Relaxed structures from a DFT study of Sc on Ti's site at the stacking fault on (001) in TiSi2 (Fddd)

They can include metastable forms and reference structures, such as a clean host or a free molecule. Learned potentials proposed many of the starting structures, and made any amorphous part.

A guest at one site (ScSi72Ti35), relaxed in r2SCAN:
108
Lattice="7.1151 4.1322 0 -7.1573 4.1322 0 -1.1788 -2.0661 25.6527" pbc="T T T"
Si 1.16 0.674 1.022
Ti -1.199 2.067 1.025
Ti 3.559 2.067 1.025
Si -3.561 3.457 1.022
Si 1.197 3.457 1.022
Si 5.954 3.457 1.023
Si -1.24 4.806 1.022
Si 3.518 4.807 1.023
Ti 1.159 6.199 1.025
Ti -4.781 4.129 3.148
Ti -0.023 4.13 3.148
Ti 4.734 4.129 3.148
Si 0.015 1.389 3.152
Si -2.416 2.739 3.152
Si 2.341 2.74 3.152
Si -2.385 5.522 3.152
Si 2.373 5.522 3.153
Si -0.058 6.872 3.153
Ti 0.001 -0.001 5.28
Si -2.362 1.385 5.276
Si 2.397 1.385 5.274
Si -4.797 2.74 5.276
Si -0.041 2.74 5.274
Si 4.717 2.74 5.276
Ti -2.399 4.131 5.278
Ti 2.358 4.132 5.28
Si -0.005 5.518 5.276
Si -1.229 0.668 7.409
Ti -3.579 2.064 7.392
Ti 1.176 2.061 7.385
Si -5.928 3.454 7.411
Si -1.171 3.456 7.405
Si 3.585 3.457 7.408
Si -3.63 4.802 7.406
Si 1.128 4.804 7.412
Ti -1.225 6.191 7.393
Si 1.159 0.692 9.534
Ti -1.209 2.065 9.544
Ti 3.57 2.062 9.545
Si -3.559 3.437 9.549
Si 1.201 3.431 9.533
Si 5.968 3.433 9.545
Si -1.239 4.817 9.55
Si 3.507 4.822 9.545
Ti 1.16 6.196 9.564
Si -0.006 1.319 11.646
Si 2.366 2.811 11.645
Si -2.421 2.8 11.7
Ti -4.781 4.136 11.672
Ti -0.016 4.123 11.672
Ti 4.738 4.129 11.669
Si -2.375 5.462 11.702
Si 2.377 5.466 11.708
Si -0.058 6.927 11.706
Si -1.257 0.71 13.863
Ti -3.583 2.067 13.883
Sc 1.177 2.068 13.875
Si -5.939 3.347 13.862
Si -1.227 3.429 13.853
Si 3.61 3.424 13.866
Si -3.577 4.839 13.851
Si 1.135 4.918 13.86
Ti -1.22 6.204 13.883
Ti -0.003 0.006 16.013
Si -2.362 1.374 16.012
Si -4.806 2.765 16.018
Si 4.718 2.769 16.013
Ti -2.402 4.135 16.017
Ti 2.357 4.132 16.014
Si 0.004 5.51 16.017
Si 2.423 1.373 16.063
Si -0.067 2.77 16.064
Ti -2.377 0.005 18.17
Si -4.726 1.392 18.154
Si 0.032 1.397 18.167
Si -7.188 2.748 18.155
Si -2.425 2.742 18.165
Si 2.327 2.742 18.168
Ti -4.772 4.13 18.187
Ti -0.022 4.145 18.188
Si -2.373 5.529 18.164
Si -1.16 -0.674 20.293
Si -3.595 0.681 20.293
Si 1.163 0.682 20.299
Ti -5.958 2.067 20.288
Ti -1.201 2.068 20.296
Ti 3.558 2.067 20.297
Si -3.556 3.458 20.3
Si 1.197 3.457 20.298
Si -1.241 4.813 20.3
Si -1.215 0.677 22.42
Ti -3.576 2.068 22.425
Ti 1.181 2.069 22.425
Si -5.941 3.457 22.419
Si -1.183 3.459 22.422
Si 3.574 3.459 22.42
Si -3.616 4.808 22.422
Si 1.143 4.811 22.419
Ti -1.22 6.202 22.425
Ti -0.001 -0.001 24.547
Si -4.796 2.742 24.55
Ti -2.401 4.131 24.548
Ti 2.357 4.132 24.547
Si -0.003 5.523 24.55
Si -2.36 1.392 24.55
Si 2.397 1.391 24.551
Si -0.039 2.741 24.551
Si 4.718 2.741 24.55

A guest at one site (ScSi72Ti35), relaxed in r2SCAN:
108
Lattice="7.1151 4.1322 0 -7.1573 4.1322 0 -1.1788 -2.0661 25.6527" pbc="T T T"
Si 1.161 0.675 1.027
Ti -1.199 2.067 1.028
Ti 3.559 2.067 1.029
Si -3.562 3.457 1.026
Si 1.196 3.457 1.027
Si 5.954 3.457 1.026
Si -1.239 4.807 1.026
Si 3.517 4.806 1.026
Ti 1.159 6.199 1.029
Si 0.015 1.389 3.155
Si -2.416 2.74 3.156
Si 2.341 2.74 3.156
Ti -4.781 4.129 3.152
Ti -0.023 4.129 3.152
Ti 4.734 4.129 3.152
Si -2.384 5.521 3.156
Si 2.373 5.521 3.155
Si -0.059 6.871 3.156
Ti 0.001 -0.001 5.282
Si -2.361 1.385 5.277
Si 2.396 1.385 5.279
Si -4.798 2.74 5.278
Si -0.04 2.739 5.279
Si 4.718 2.74 5.279
Ti -2.4 4.131 5.283
Ti 2.358 4.131 5.283
Si -0.004 5.518 5.279
Si -1.23 0.67 7.41
Ti -3.581 2.061 7.391
Ti 1.176 2.061 7.395
Si -5.928 3.455 7.409
Si -1.171 3.454 7.411
Si 3.588 3.454 7.413
Si -3.631 4.803 7.414
Si 1.127 4.802 7.412
Ti -1.223 6.193 7.395
Si 1.155 0.687 9.544
Si -3.546 3.432 9.541
Si 1.206 3.435 9.55
Si 5.963 3.435 9.544
Si 3.506 4.821 9.542
Ti -1.199 2.064 9.554
Ti 3.56 2.063 9.562
Si -1.245 4.819 9.551
Ti 1.161 6.194 9.554
Si 0.019 1.329 11.69
Si -2.41 2.799 11.692
Si 2.341 2.797 11.703
Ti -4.768 4.129 11.661
Ti -0.019 4.129 11.68
Ti 4.729 4.129 11.66
Si -2.379 5.464 11.705
Si 2.372 5.462 11.694
Si -0.056 6.932 11.688
Si -1.235 0.75 13.799
Si -5.927 3.384 13.802
Ti -3.58 2.069 13.869
Ti 1.174 2.068 13.87
Si -1.186 3.412 13.86
Si 3.572 3.402 13.852
Si -3.617 4.865 13.85
Si 1.14 4.855 13.858
Ti -1.219 6.201 13.87
Sc -0.002 0.004 15.996
Si -2.398 1.397 16.018
Si 2.455 1.403 16.006
Si -4.763 2.746 16.018
Si 4.659 2.74 16.007
Si -0.045 2.806 16.006
Ti -2.4 4.137 16.001
Ti 2.354 4.133 16
Si 0.001 5.469 16.005
Si -2.368 5.528 18.15
Ti -2.371 0.005 18.176
Si -4.725 1.391 18.155
Si 0.029 1.415 18.206
Si -7.187 2.726 18.206
Si -2.431 2.749 18.156
Si 2.326 2.745 18.15
Ti -4.783 4.138 18.176
Ti -0.019 4.138 18.18
Si -1.158 -0.673 20.306
Si -3.592 0.677 20.291
Si 1.159 0.681 20.306
Ti -5.951 2.063 20.303
Ti -1.207 2.073 20.304
Ti 3.557 2.068 20.286
Si -3.563 3.462 20.29
Si 1.198 3.457 20.3
Si -1.238 4.816 20.301
Si -1.214 0.677 22.426
Ti -3.576 2.069 22.421
Ti 1.181 2.071 22.431
Si -5.943 3.459 22.426
Si -1.182 3.462 22.427
Si 3.573 3.458 22.42
Si -3.615 4.81 22.42
Si 1.14 4.807 22.427
Ti -1.219 6.2 22.431
Ti -0.002 -0.001 24.552
Si -2.363 1.392 24.552
Si 2.398 1.391 24.553
Si -4.795 2.741 24.553
Si -0.04 2.742 24.556
Si 4.718 2.742 24.553
Ti -2.402 4.132 24.552
Ti 2.357 4.131 24.552
Si -0.002 5.524 24.555

A guest at one site (ScSi72Ti35), relaxed in r2SCAN:
108
Lattice="7.1151 4.1322 0 -7.1573 4.1322 0 -1.1788 -2.0661 25.6527" pbc="T T T"
Si 1.161 0.674 1.03
Ti -1.198 2.066 1.033
Ti 3.559 2.067 1.034
Si -3.561 3.455 1.029
Si 1.197 3.457 1.032
Si 5.954 3.457 1.029
Si -1.24 4.806 1.032
Si 3.518 4.808 1.029
Ti 1.158 6.2 1.034
Si 0.016 1.39 3.16
Si -2.416 2.741 3.16
Si 2.341 2.74 3.161
Ti -4.781 4.129 3.156
Ti -0.024 4.13 3.157
Ti 4.734 4.13 3.156
Si -2.385 5.521 3.16
Si 2.372 5.52 3.159
Si -0.059 6.871 3.16
Ti 0.001 -0.001 5.286
Si -2.361 1.385 5.283
Si 2.396 1.386 5.283
Si -4.798 2.74 5.283
Si -0.04 2.74 5.283
Si 4.718 2.741 5.284
Ti -2.399 4.131 5.287
Ti 2.359 4.131 5.287
Si -0.004 5.518 5.283
Si -1.23 0.671 7.416
Ti -3.581 2.061 7.397
Ti 1.177 2.061 7.398
Si -5.928 3.454 7.415
Si -1.17 3.455 7.415
Si 3.587 3.454 7.417
Si -3.63 4.803 7.416
Si 1.127 4.803 7.417
Ti -1.223 6.193 7.399
Si 1.153 0.688 9.549
Si -3.549 3.434 9.548
Si 1.207 3.434 9.55
Si 5.964 3.435 9.55
Ti -1.197 2.063 9.56
Ti 3.561 2.063 9.562
Si -1.245 4.819 9.551
Si 3.512 4.821 9.55
Ti 1.159 6.196 9.562
Si 0.017 1.329 11.697
Si -2.412 2.8 11.695
Si 2.348 2.799 11.697
Ti -4.777 4.129 11.667
Ti -0.02 4.125 11.675
Ti 4.738 4.133 11.674
Si -2.381 5.462 11.702
Si 2.372 5.462 11.699
Si -0.057 6.931 11.7
Si -1.211 0.729 13.849
Si -5.942 3.404 13.837
Si 3.575 3.396 13.848
Si -3.619 4.863 13.835
Si 1.137 4.87 13.846
Ti -3.572 2.059 13.859
Ti 1.171 2.079 13.86
Si -1.193 3.404 13.852
Ti -1.222 6.201 13.881
Ti 0.006 0.004 15.988
Si -2.348 1.371 16
Si 2.403 1.406 15.95
Si -4.804 2.736 15.951
Si -0.054 2.772 16.001
Si 4.709 2.768 16.009
Ti -2.409 4.133 15.987
Ti 2.355 4.134 15.987
Si 0.004 5.506 16.009
Si -0.007 1.419 18.142
Si -7.232 2.718 18.148
Si -2.392 2.721 18.143
Si -2.325 5.554 18.147
Ti -2.376 0.002 18.166
Si -4.726 1.352 18.157
Si 2.326 2.787 18.158
Sc -4.777 4.136 18.158
Ti -0.021 4.14 18.166
Si -1.158 -0.671 20.285
Si -3.591 0.675 20.295
Si 1.147 0.692 20.338
Ti -5.955 2.071 20.293
Ti -1.201 2.067 20.297
Ti 3.554 2.064 20.293
Si -3.545 3.447 20.337
Si 1.192 3.464 20.294
Si -1.241 4.81 20.285
Si -1.214 0.676 22.428
Ti -3.575 2.061 22.437
Ti 1.179 2.078 22.438
Si -5.939 3.461 22.431
Si -1.186 3.46 22.428
Si 3.575 3.454 22.418
Si -3.618 4.807 22.432
Si 1.14 4.814 22.419
Ti -1.219 6.201 22.42
Ti 2.356 4.132 24.549
Ti -0.003 0 24.557
Si -2.357 1.392 24.561
Si 2.397 1.391 24.559
Si -4.796 2.743 24.559
Si -0.043 2.741 24.561
Si 4.719 2.741 24.554
Ti -2.4 4.131 24.558
Si -0.004 5.524 24.554

A guest at one site (ScSi72Ti35), relaxed in r2SCAN:
108
Lattice="7.1151 4.1322 0 -7.1573 4.1322 0 -1.1788 -2.0661 25.6527" pbc="T T T"
Si 1.158 0.679 1.028
Ti -1.199 2.067 1.029
Ti 3.56 2.059 1.047
Si -3.559 3.453 1.028
Si 1.199 3.459 1.041
Si 5.952 3.458 1.037
Si -1.239 4.806 1.037
Si 3.516 4.805 1.042
Ti 1.157 6.208 1.048
Si 0.014 1.39 3.163
Si -2.415 2.739 3.163
Si 2.341 2.741 3.17
Ti -4.781 4.129 3.158
Ti -0.025 4.13 3.166
Ti 4.735 4.129 3.166
Si -2.381 5.522 3.171
Si 2.373 5.52 3.169
Si -0.062 6.872 3.171
Ti 0 0 5.295
Si -2.362 1.386 5.29
Si 2.396 1.384 5.289
Si -4.798 2.742 5.29
Si -0.04 2.74 5.29
Si 4.717 2.739 5.293
Ti -2.399 4.13 5.295
Ti 2.358 4.131 5.296
Si -0.004 5.519 5.293
Si -1.232 0.67 7.424
Ti -3.581 2.061 7.405
Ti 1.176 2.061 7.405
Si -5.928 3.454 7.423
Si -1.17 3.455 7.423
Si 3.587 3.454 7.424
Si -3.63 4.804 7.423
Si 1.127 4.803 7.425
Ti -1.224 6.194 7.407
Si 1.153 0.687 9.557
Ti -1.198 2.063 9.568
Ti 3.56 2.063 9.569
Si -3.551 3.435 9.557
Si 1.207 3.434 9.557
Si 5.965 3.435 9.557
Si -1.246 4.82 9.558
Si 3.512 4.82 9.558
Ti 1.16 6.196 9.568
Si 0.017 1.329 11.706
Si -2.413 2.799 11.704
Si 2.345 2.8 11.704
Ti -4.777 4.13 11.68
Ti -0.02 4.128 11.68
Ti 4.738 4.129 11.68
Si -2.382 5.462 11.706
Si 2.375 5.462 11.706
Si -0.055 6.932 11.704
Si 1.14 4.868 13.848
Si -1.218 0.737 13.85
Ti -3.579 2.068 13.875
Ti 1.178 2.069 13.874
Si -5.943 3.399 13.85
Si -1.188 3.399 13.853
Si 3.572 3.397 13.852
Si -3.615 4.868 13.851
Ti -1.223 6.203 13.875
Ti -0.002 0.001 15.985
Si -2.353 1.377 16.002
Si 2.403 1.379 15.996
Si -4.808 2.76 15.996
Si -0.047 2.763 15.997
Si 4.709 2.765 16.003
Ti -2.402 4.135 15.994
Ti 2.356 4.136 15.985
Si 0.006 5.514 15.995
Si -4.726 1.394 18.133
Si 0.034 1.395 18.128
Si -7.187 2.744 18.133
Si -2.426 2.739 18.143
Si 2.325 2.744 18.128
Ti -4.769 4.131 18.143
Ti -0.026 4.142 18.144
Si -2.373 5.532 18.142
Ti -2.376 0.005 18.162
Si 1.163 0.66 20.23
Si 1.197 3.478 20.23
Si -1.158 -0.676 20.284
Si -3.597 0.682 20.284
Ti -5.958 2.067 20.267
Ti -1.195 2.068 20.27
Ti 3.552 2.066 20.27
Si -3.556 3.453 20.277
Si -1.241 4.818 20.277
Si -1.261 0.651 22.413
Ti -3.577 2.069 22.416
Sc 1.18 2.068 22.416
Si -5.943 3.419 22.417
Si -1.219 3.477 22.406
Si 3.618 3.485 22.412
Si -3.581 4.791 22.406
Si 1.144 4.849 22.418
Ti -1.22 6.202 22.416
Si -2.36 1.395 24.546
Si 4.718 2.739 24.546
Ti 0.002 0.003 24.554
Si 2.414 1.38 24.6
Si -4.794 2.736 24.553
Si -0.056 2.753 24.601
Ti -2.401 4.132 24.557
Ti 2.353 4.129 24.555
Si -0.006 5.529 24.553

A guest at one site (ScSi72Ti35), relaxed in r2SCAN:
108
Lattice="7.1151 4.1322 0 -7.1573 4.1322 0 -1.1788 -2.0661 25.6527" pbc="T T T"
Ti -1.195 2.068 1.037
Ti 3.554 2.066 1.036
Si -3.557 3.452 1.03
Si 5.956 3.456 1.023
Si -1.243 4.812 1.03
Si 3.516 4.808 1.023
Ti 1.158 6.2 1.039
Si 1.161 0.655 1.077
Si 1.195 3.477 1.077
Si 0.018 1.39 3.175
Si -2.413 2.736 3.162
Si 2.338 2.739 3.175
Ti -4.774 4.124 3.174
Ti -0.03 4.135 3.175
Ti 4.734 4.129 3.156
Si -2.388 5.525 3.161
Si 2.373 5.52 3.171
Si -0.059 6.873 3.171
Ti 0.001 -0.002 5.301
Si -2.362 1.384 5.29
Si 2.394 1.386 5.297
Si -4.8 2.737 5.298
Si -0.039 2.74 5.297
Si 4.717 2.741 5.291
Ti -2.4 4.131 5.292
Ti 2.358 4.133 5.301
Si -0.003 5.521 5.298
Si -1.231 0.671 7.427
Ti -3.58 2.06 7.41
Ti 1.176 2.061 7.411
Si -5.927 3.455 7.429
Si -1.172 3.455 7.426
Si 3.587 3.454 7.427
Si -3.629 4.802 7.427
Si 1.125 4.803 7.43
Ti -1.225 6.195 7.411
Si 1.154 0.687 9.562
Ti -1.198 2.064 9.572
Ti 3.56 2.063 9.572
Si -3.552 3.434 9.56
Si 1.207 3.436 9.562
Si 5.964 3.436 9.561
Si -1.245 4.82 9.562
Si 3.511 4.82 9.562
Ti 1.16 6.196 9.574
Si 0.018 1.33 11.71
Si -2.413 2.8 11.707
Si 2.344 2.8 11.708
Ti -4.777 4.129 11.684
Ti -0.02 4.129 11.684
Ti 4.738 4.129 11.684
Si -2.382 5.462 11.71
Si 2.375 5.461 11.71
Si -0.056 6.933 11.708
Si -1.217 0.737 13.853
Ti -3.58 2.07 13.879
Ti 1.177 2.07 13.88
Si -5.944 3.398 13.855
Si -1.186 3.398 13.856
Si 3.572 3.399 13.856
Si -3.618 4.868 13.853
Si 1.14 4.869 13.854
Ti -1.222 6.201 13.88
Ti -0.002 0.002 15.99
Si -2.353 1.379 16
Si 2.403 1.379 16.002
Si -4.806 2.763 16.001
Si -0.049 2.765 16.005
Si 4.709 2.763 16.003
Ti -2.403 4.136 15.991
Ti 2.356 4.133 15.991
Si 0.004 5.509 16.003
Si -4.723 1.395 18.133
Si 0.031 1.393 18.134
Si -7.186 2.745 18.134
Si -2.433 2.744 18.133
Si 2.33 2.743 18.141
Si -2.37 5.528 18.14
Ti -2.377 0.005 18.151
Ti -4.775 4.136 18.151
Ti -0.018 4.137 18.161
Si -1.158 -0.672 20.265
Si -3.594 0.679 20.269
Si 1.159 0.678 20.265
Ti -5.957 2.058 20.258
Ti -1.202 2.075 20.259
Ti 3.558 2.067 20.278
Si -3.561 3.459 20.269
Si 1.2 3.453 20.279
Si -1.24 4.817 20.279
Si -1.232 0.688 22.357
Ti -3.576 2.069 22.401
Ti 1.178 2.065 22.405
Si -5.924 3.447 22.356
Si -1.186 3.464 22.404
Si 3.574 3.461 22.412
Si -3.615 4.806 22.412
Si 1.145 4.804 22.404
Ti -1.216 6.204 22.404
Sc 0 0 24.543
Si 2.442 1.417 24.545
Si 4.675 2.716 24.546
Si -0.039 2.78 24.54
Ti -2.401 4.132 24.543
Ti 2.357 4.131 24.543
Si -0.003 5.485 24.54
Si -2.394 1.411 24.551
Si -4.761 2.722 24.551
